Relaxed structures: Fm-3m Ir(100) on Fm-3m NaCl(100)

2 cells of Ir(100) on 1 of NaCl(100), with [010] along [011]; the film is strained by +2.4% and +2.4% in the plane and −1.7% along its normal. The learned potential PET-MAD placed the film on the substrate, for up to three pairs of terminations. DFT then relaxed up to 6 Å on each side of the interface, with the rest of the substrate held and the rest of the film rigid, and the same atoms of each slab alone.

The interface (Cl7Ir14Na7), relaxed in r2SCAN+rVV10:
28
Lattice="3.9255 0 0 0 3.9255 0 0 0 44.8" pbc="T T F"
Cl 1.966 1.96 7.084
Na 0.003 3.925 7.19
Na 1.974 1.968 9.898
Cl 0.003 3.925 9.929
Na 0 0 12.696
Cl 1.963 1.963 12.696
Cl 0 0 15.472
Na 1.963 1.963 15.472
Na 0 0 18.247
Cl 1.963 1.963 18.247
Cl 0.006 0.007 21.023
Na 1.969 1.969 21.042
Na 0.009 0.012 23.798
Cl 1.972 1.977 23.858
Ir 1.975 1.99 26.506
Ir 0.012 0.027 26.659
Ir 1.975 0.026 28.357
Ir 0.012 1.989 28.357
Ir 0.012 0.026 30.279
Ir 1.975 1.989 30.262
Ir 1.975 0.026 32.142
Ir 0.012 1.989 32.142
Ir 0.012 0.026 34.04
Ir 1.975 1.989 34.04
Ir 1.976 0.025 35.938
Ir 0.014 1.988 35.938
Ir 0.017 0.024 37.711
Ir 1.979 1.987 37.711

The strained slab of Fm-3m Ir(100) alone (Ir14), relaxed in r2SCAN+rVV10:
14
Lattice="3.9255 0 0 0 3.9255 0 0 0 25.6" pbc="T T F"
Ir 0.007 0.027 7.255
Ir 1.97 1.989 7.255
Ir 1.969 0.027 9.016
Ir 0.007 1.989 9.016
Ir 0.007 0.027 10.941
Ir 1.97 1.989 10.941
Ir 1.97 0.026 12.799
Ir 0.007 1.989 12.799
Ir 0.007 0.026 14.697
Ir 1.97 1.989 14.697
Ir 1.971 0.025 16.596
Ir 0.008 1.988 16.596
Ir 0.011 0.025 18.368
Ir 1.974 1.987 18.368
